Relaxed structures: P-6m2 MoP(10-10) on P-6m2 WC(10-10)

4 cells of MoP(10-10) on 5 of WC(10-10), with [0001] along [1-21-6]; the film is strained by +1.1% and −0.9% in the plane and +0.0% along its normal. The learned potential PET-MAD placed the film on the substrate, for up to three pairs of terminations. DFT then relaxed up to 6 Å on each side of the interface, with the rest of the substrate held and the rest of the film rigid, and the same atoms of each slab alone.

The interface (25 C, 20 Mo, 20 P and 25 W atoms), relaxed in r2SCAN+rVV10:
90
Lattice="-5.6658 2.9049 0 -2.8329 -5.8098 0 0 0 38.4" pbc="T T F"
W -5.668 -2.905 7.032
W -2.835 -2.905 7.032
W -5.668 0 7.032
W -2.835 0 7.032
W -0.002 0 7.032
C -4.253 -4.358 7.758
C -7.086 -1.453 7.758
C -4.253 -1.453 7.758
C -1.42 -1.453 7.758
C -4.253 1.452 7.758
W -2.834 -4.357 9.463
W -5.667 -1.452 9.463
W -2.834 -1.452 9.463
W -5.667 1.452 9.463
W -2.834 1.452 9.463
C -7.087 -2.905 10.319
C -4.254 -2.905 10.319
C -1.421 -2.905 10.319
C -4.254 0 10.319
C -1.421 0 10.319
W -5.666 -2.905 11.993
W -2.833 -2.905 11.993
W -5.666 0 11.993
W -2.833 0 11.993
W 0 0 11.993
C -4.249 -4.357 12.831
C -7.082 -1.452 12.831
C -4.249 -1.452 12.831
C -1.416 -1.452 12.831
C -4.249 1.452 12.831
W -2.833 -4.357 14.503
W -5.664 -1.453 14.508
W -2.835 -1.456 14.503
W -5.664 1.456 14.503
W -2.834 1.453 14.508
C -7.078 -2.899 15.346
C -4.253 -2.91 15.346
C -7.075 0.004 15.336
C -4.249 0 15.348
C -1.424 -0.003 15.336
W -2.835 -5.807 16.993
W -5.666 -2.905 17.037
W -2.83 -2.908 16.993
W -5.664 0.009 17.006
W -2.835 -0.008 17.006
C -4.298 -4.423 17.762
C -4.187 -1.505 17.758
C -1.417 -1.452 17.784
C -7.034 -1.387 17.762
C -4.312 1.505 17.759
P -3.661 -2.167 19.413
P -6.446 -0.887 19.426
P -2.054 0.89 19.426
P -4.839 2.17 19.413
Mo -1.417 -1.451 20.243
Mo -4.25 0.002 20.34
Mo -2.833 -4.356 20.519
Mo -5.666 -2.904 20.54
P -2.831 -0.718 22.171
P -5.669 0.722 22.171
P -4.231 -3.639 22.347
P -7.102 -2.167 22.347
Mo -2.111 -2.869 23.178
Mo -4.947 -1.43 23.187
Mo -0.723 -0.032 23.178
Mo -3.553 1.434 23.187
P -3.542 -2.177 25.047
P -6.375 -0.724 25.047
P -2.125 0.728 25.047
P -4.958 2.181 25.047
Mo -2.833 -4.355 25.979
Mo -5.666 -2.903 25.979
Mo -1.417 -1.45 25.979
Mo -4.25 0.002 25.979
P -4.252 -3.629 27.844
P -7.085 -2.176 27.844
P -2.836 -0.724 27.844
P -5.669 0.729 27.844
Mo -2.127 -2.904 28.767
Mo -4.96 -1.452 28.767
Mo -0.711 0.001 28.767
Mo -3.544 1.453 28.767
P -3.542 -2.177 30.67
P -6.375 -0.725 30.67
P -2.126 0.728 30.67
P -4.959 2.18 30.67
Mo -2.833 -4.356 31.373
Mo -5.666 -2.904 31.373
Mo -1.417 -1.451 31.373
Mo -4.25 0.001 31.373

The strained slab of P-6m2 MoP(10-10) alone (20 Mo and 20 P atoms), relaxed in r2SCAN+rVV10:
40
Lattice="-5.6658 2.9049 0 -2.8329 -5.8098 0 0 0 25.6" pbc="T T F"
P -3.543 -2.17 6.781
P -6.376 -0.718 6.781
P -2.127 0.735 6.781
P -4.96 2.187 6.781
Mo -2.835 -4.349 7.828
Mo -5.668 -2.897 7.828
Mo -1.418 -1.444 7.828
Mo -4.251 0.008 7.828
P -4.251 -3.623 9.641
P -7.084 -2.171 9.641
P -2.835 -0.718 9.641
P -5.668 0.734 9.641
Mo -2.127 -2.897 10.569
Mo -4.96 -1.444 10.569
Mo -0.71 0.008 10.569
Mo -3.543 1.461 10.569
P -3.543 -2.17 12.431
P -6.376 -0.718 12.431
P -2.127 0.735 12.431
P -4.959 2.187 12.431
Mo -2.835 -4.349 13.363
Mo -5.668 -2.897 13.363
Mo -1.418 -1.444 13.363
Mo -4.251 0.008 13.363
P -4.253 -3.622 15.228
P -7.086 -2.17 15.228
P -2.837 -0.718 15.228
P -5.67 0.735 15.228
Mo -2.128 -2.898 16.151
Mo -4.961 -1.446 16.151
Mo -0.712 0.007 16.151
Mo -3.545 1.459 16.151
P -3.543 -2.171 18.054
P -6.376 -0.718 18.054
P -2.127 0.734 18.054
P -4.96 2.186 18.054
Mo -2.834 -4.35 18.757
Mo -5.667 -2.897 18.757
Mo -1.418 -1.445 18.757
Mo -4.251 0.008 18.757
